Computed properties of NiAl4Si (P4/mmm)

NiAl4Si was built from PtAl4Si (P4/mmm; itself a constructed crystal) by replacing Pt by Ni.

Method
r2SCAN: meta-GGA DFT (our DFT code), gave the structure
HSE06: hybrid DFT (our DFT code), relaxed for itself
PBEsol: plane-wave DFT (our DFT code), relaxed for itself
RPA@r2SCAN: random-phase approximation (VASP), at the r2SCAN geometry

Computing times, on virtual CPUs of a shared AMD EPYC server
Method | k-points | One run
r2SCAN (our DFT code) | 9×9×7 | 26 s on 1 CPU
r2SCAN (VASP) | 9×9×7 | not given
PBEsol (our DFT code) | 9×9×7 | 14 s on 1 CPU
SCAN+rVV10 (VASP) | 9×9×7 | not given
r2SCAN+rVV10 (VASP) | 9×9×7 | not given
HSE06 (our DFT code) | 7×7×6 | 32 s on 2 CPUs
RPA@r2SCAN (VASP) | n/a | not given
PBEsol+DMFT (w2dynamics) | 10×10×8 | not given
One run is the wall time to compute the 6-atom cell from scratch, at fixed geometry with those k-points, plus any analysis of its bands, orbitals and charges, which differs between methods. The RPA's time for a cell covers about twenty starts of its program, on the primitive cell and several k-meshes, which count as one run. DMFT's k-points and times are for primitive cells, which can have fewer atoms, and one run covers its bands and all the iterations of its loop.

The properties listed below are for a state with no moment on Ni. The RPA's numerical error is about 5 meV per atom in a crystal with a clear gap and 15 in one without, or at times three times that, so it doesn't resolve smaller differences. Its formation energies count from magnetic elements whose own energies can be 0.1 to 0.2 eV per atom off. HSE06 tends to make a metal's bands too wide and its moments too large, so a GGA is often nearer to measurement. The density of states is a broadened average over interpolated bands, and can be 20% or more from the value at the Fermi level itself.

Structure
{"space_group": "P4/mmm (No. 123)", "abc_angstrom": [4.037, 4.037, 5.978], "angles": [90, 90, 90], "sites": [["Al", "4i", 0, 0.5, 0.2241], ["Si", "1d", 0.5, 0.5, 0.5], ["Ni", "1a", 0, 0, 0]]}

Properties
Property | r2SCAN | HSE06 | PBEsol | RPA@r2SCAN
Formation energy (eV/atom) | −0.254 | −0.265 | −0.244 | −0.232
Volume per atom (Å³) | 16.24 | 16.30 | 16.23 | n/a
Bulk modulus (GPa) | n/a | 102 | 101 | n/a
Density of states at E_F (states/eV per atom) | 0.27 | 0.27 | 0.32 | n/a
Shear modulus (GPa) | n/a | 55 | n/a | n/a
Debye temperature from elasticity (K) | n/a | 535 | n/a | n/a

It has no band gap in r2SCAN. It has none in HSE06 either. The machine-learned potential PET-OMat-S disagrees on the shear modulus, giving 39 GPa. Dynamical mean-field theory (PBEsol+DMFT in w2dynamics; U = 8.5 eV and J = 0.93 eV on Ni d) describes the paramagnet at 600 K. Such results depend on U and J. The paramagnet is a Fermi liquid. It has a mass enhancement of 1.0 and no large unscreened d moment.

Stability
At 0 K, r2SCAN finds no imaginary vibration at the zone centre.